Relaxed structures: amorphous Sn75Hf25 oxide

A learned potential made each cell by melting and quenching, and DFT then relaxed it at 0 K.

A cell of the glass, with its volume free (Hf8O66Sn25), relaxed in r2SCAN+rVV10:
99
Lattice="10.8151 0 0 0 10.8151 0 0 0 10.8151" pbc="T T T"
O 7.482 0.538 0.015
O 2.944 4.751 0.212
Sn 5.877 6.831 0.172
O 4.979 10.355 0.214
O 1.661 8.525 0.265
O 9.095 3.656 0.423
O 4.28 2.108 0.474
O 1.111 2.782 0.721
O 10.575 10.727 0.76
Sn 3.415 9.309 1.021
O 5.463 5.093 1.138
Sn 8.725 10.14 1.136
Sn 6.056 1.394 1.21
Sn 1.13 0.988 1.615
O 1.549 6.153 1.635
O 6.34 7.668 2.02
O 6.872 3.014 2.142
Sn 2.173 4.134 2.057
O 9.569 5.883 2.182
O 9.255 8.551 2.172
Sn 8.662 4.014 2.321
O 2.66 10.786 2.368
O 8.228 0.518 2.621
O 3.687 8.474 2.774
O 5.356 0.724 2.916
O 3.836 3.496 2.923
Sn 5.572 4.431 3.042
Sn 8.063 7.242 3.032
O 1.535 2.388 3.121
Sn 0.306 6.684 3.133
O 7.402 5.325 3.262
O 0.259 0.282 3.486
O 0.938 4.82 3.644
O 9.555 2.879 3.717
Sn 5.082 7.766 3.879
O 4.71 5.854 4.135
Hf 2.216 0.705 4.241
Sn 9.268 0.751 4.311
O 1.168 7.965 4.294
O 6.925 8.391 4.511
O 6.343 3.285 4.612
O 9.419 7.054 4.553
Sn 5.58 1.384 4.745
Hf 0.311 3.465 5.002
O 4.005 0.122 5.107
O 7.341 0.617 5.333
O 9.394 9.809 5.425
O 1.915 2.291 5.581
O 4.126 7.951 5.67
O 1.558 10.403 5.784
O 10.198 1.672 5.921
Hf 0.289 8.689 5.951
O 6.905 5.832 6.082
O 9.959 4.549 6.183
Sn 7.514 9.552 6.243
O 4.682 2.454 6.286
O 1.793 4.89 6.257
Sn 8.787 6.22 6.296
Sn 5.974 4.155 6.39
Sn 3.051 6.497 6.575
Hf 3.476 9.741 6.736
O 10.703 6.941 6.804
O 4.234 4.928 6.962
O 2.115 8.235 6.973
O 5.615 9.554 6.962
Hf 2.954 3.212 7.095
O 8.312 7.993 7.315
Sn 0.604 0.982 7.37
O 2.636 0.987 7.72
O 0.211 9.833 7.847
O 6.975 3.354 7.853
Hf 0.382 5.309 7.903
O 0.907 3.166 7.955
O 7.702 10.601 8.067
O 8.971 5.658 8.356
O 2.275 6.047 8.498
O 5.489 0.976 8.81
O 3.792 9.756 8.75
Hf 7.445 1.607 8.868
O 9.03 2.905 8.929
O 3.618 2.998 8.977
Sn 5.826 9.8 9.005
O 0.032 1.046 9.308
Sn 8.787 7.539 9.322
O 5.828 5.35 9.452
O 0.04 7.485 9.476
Sn 3.614 0.995 9.586
Hf 7.805 4.468 9.671
O 6.707 8.202 9.698
O 0.375 4.947 9.9
Sn 0.4 9.65 9.865
Sn 10.742 2.989 9.952
O 9.164 9.316 10.141
O 6.56 2.909 10.323
Sn 4.681 3.942 10.407
Sn 1.906 6.521 10.471
O 2.156 0.145 10.652
O 7.94 6.271 10.725
O 3.98 7.517 10.811

A cell of the glass, with its volume free (Hf8O66Sn25), relaxed in r2SCAN+rVV10:
99
Lattice="10.8087 0 0 0 10.8087 0 0 0 10.8087" pbc="T T T"
O 0.41 10.101 0.02
O 5.01 0.297 0.077
O 0.878 5.457 0.14
O 9.727 3.877 0.226
O 2.557 0.766 0.51
O 4.205 6.115 0.495
Sn 8.328 8.331 0.59
O 3.827 8.836 0.604
Sn 9.83 5.733 0.97
Sn 2.292 6.674 0.98
O 6.952 9.86 0.971
O 6.917 4.471 1.086
O 10.261 7.688 1.068
O 4.661 2.867 1.237
Sn 0.65 0.911 1.281
O 7.146 1.779 1.355
Hf 5.944 6.328 1.612
Sn 4.996 9.866 1.824
O 9.603 1.68 1.876
Sn 2.837 3.209 1.93
O 8.02 6.685 2.081
O 9.086 9.645 2.148
O 1.055 2.573 2.475
O 2.552 5.111 2.454
O 1.777 7.81 2.455
Sn 6.216 3.313 2.611
Hf 8.009 0.457 2.713
Sn 0.086 8.804 2.686
O 5.409 7.946 2.778
O 10.234 5.041 2.871
O 0.835 10.587 2.892
O 3.883 0.17 3.009
O 5.304 5.072 3.126
Sn 9.979 3.01 3.376
O 6.524 10.128 3.38
O 8.067 3.93 3.603
O 3.787 2.976 3.772
O 6.353 1.817 3.859
Sn 8.64 5.892 3.992
O 9.923 7.594 4.043
Sn 3.548 5.047 4.246
O 9.107 1.131 4.306
Sn 4.566 1.184 4.558
Sn 6.22 8.625 4.608
O 3.223 6.901 4.72
O 6.94 6.624 4.809
O 10.311 3.165 5.397
O 2.107 4.205 5.49
O 0.308 9.555 5.48
O 5.33 10.421 5.582
O 7.881 8.956 5.708
O 2.747 1.333 5.899
O 9.607 5.794 5.872
O 4.623 4.629 5.957
Sn 10.348 7.814 5.999
Sn 9.312 1.432 6.242
O 5.13 7.983 6.163
O 2.963 9.51 6.442
Sn 0.441 4.658 6.532
O 5.033 1.982 6.597
Sn 5.82 6.159 6.584
Sn 3.049 7.53 6.556
Sn 1.41 10.772 6.591
O 1.158 6.742 6.684
Sn 3.315 3.165 6.902
O 7.181 4.786 6.922
O 7.809 2.041 7.207
O 0.182 1.397 7.359
O 9.205 10.521 7.436
Sn 4.559 10.585 7.406
Hf 7.866 9.007 7.664
Sn 6.356 3.142 7.836
O 9.449 7.674 7.762
O 1.696 3.758 7.965
O 4.12 6.491 7.956
O 6.887 7.167 8.084
O 10.234 4.671 8.328
O 6.373 10.292 8.293
Hf 8.508 5.809 8.359
O 1.155 10.014 8.45
O 4.434 3.545 8.584
O 3.372 0.834 8.697
O 4.04 9.166 8.781
Hf 10.244 0.175 9.206
O 7.53 4.225 9.222
O 6.176 2.086 9.623
O 8.54 9.524 9.732
Sn 0.717 3.748 9.774
Hf 4.516 7.486 9.758
O 8.622 1.311 9.939
O 2.371 7.668 10.001
Hf 6.91 0.205 10.108
O 0.358 1.801 10.093
Hf 2.495 9.884 10.078
Sn 4.11 2.057 10.207
O 8.738 6.515 10.233
O 2.528 3.371 10.705
Sn 7.921 3.051 10.756
O 6.324 7.543 10.804

A cell of the glass, with its volume free (Hf8O66Sn25), relaxed in r2SCAN+rVV10:
99
Lattice="10.9201 0 0 0 10.9201 0 0 0 10.9201" pbc="T T T"
O 4.86 0.6 0.139
O 9.558 1.104 0.068
O 7.692 3.872 0.143
O 4.354 3.784 0.308
O 2.563 5.691 0.432
O 10.774 3.376 0.603
O 7.266 7.16 0.773
Sn 0.511 5.297 0.883
Sn 2.897 7.75 1.12
O 7.657 10.317 1.058
Hf 0.299 1.327 1.292
Sn 10.291 8.188 1.285
O 2.277 0.846 1.461
O 9.685 6.145 1.488
Sn 7.779 5.445 1.612
O 3.496 9.618 1.569
O 6.431 1.941 1.673
O 10.655 10.228 1.694
O 1.033 7.258 1.791
Hf 5.711 10.717 1.942
Sn 3.796 4.754 1.95
O 5.779 5.272 2.22
O 1.605 4.585 2.486
O 5.804 8.9 2.645
O 9.473 1.588 2.704
O 3.69 6.695 2.681
Sn 8.841 10.502 2.776
O 9.15 8.531 2.908
O 8.501 4.127 2.975
O 4.375 0.672 3.208
Sn 7.564 2.33 3.318
Sn 5.654 7.089 3.26
Hf 2.482 10.707 3.291
O 1.019 1.261 3.398
O 7.096 0.329 3.464
O 7.576 6.506 3.529
O 3.631 3.654 3.557
O 1.811 8.951 3.929
O 6.074 2.94 4.4
Sn 1.915 4.361 4.462
O 10.378 6.267 4.572
Hf 10.499 1.665 4.718
Hf 4.373 2.076 4.669
Sn 8.814 7.582 4.701
O 9.469 10.872 4.671
Sn 9.203 4.605 4.859
O 0.127 3.687 4.954
O 8.696 2.667 5.101
O 2.911 0.435 5.199
O 5.283 7.249 5.174
O 2.333 6.082 5.416
Sn 1.157 7.757 5.393
O 7.7 9.005 5.445
O 10.368 8.673 5.528
O 2.826 3.163 5.785
O 8.188 5.828 6.104
O 10.793 0.971 6.528
O 5.029 1.788 6.588
Sn 4.072 6.728 6.592
O 2.771 8.416 6.55
Hf 9.488 10.188 6.625
O 4.987 9.991 6.733
O 4.877 4.862 6.967
Sn 3.134 10.576 7.012
O 7.58 0.146 7.072
Hf 6.647 9.15 7.141
Hf 3.627 3.067 7.635
Sn 6.837 5.333 7.637
O 0.503 7.358 7.646
Sn 6.723 1.825 7.679
O 7.684 3.537 7.746
O 5.908 7.294 7.745
O 8.778 8.557 7.688
O 1.169 10.052 7.701
O 2.505 1.41 7.942
O 3.216 6.771 8.438
Sn 0.498 1.059 8.456
Sn 1.965 8.365 8.638
O 9.707 10.834 8.617
O 10.421 2.808 8.654
O 5.224 2.611 8.915
O 2.681 4.129 8.924
Sn 9.796 7.275 8.867
O 8.095 6.26 9.027
O 3.468 9.856 8.977
O 6.841 9.297 9.358
O 5.827 5.393 9.504
O 7.431 1.461 9.639
Sn 3.855 5.409 9.812
Sn 6.404 7.368 9.96
O 0.127 6.283 10.085
Sn 8.427 10.478 10.127
Sn 9.187 2.889 10.153
O 1.184 0.771 10.299
O 9.554 8.678 10.413
O 1.796 8.777 10.613
Sn 2.963 10.755 10.747
Sn 5.864 2.465 10.799
O 4.486 7.27 10.774
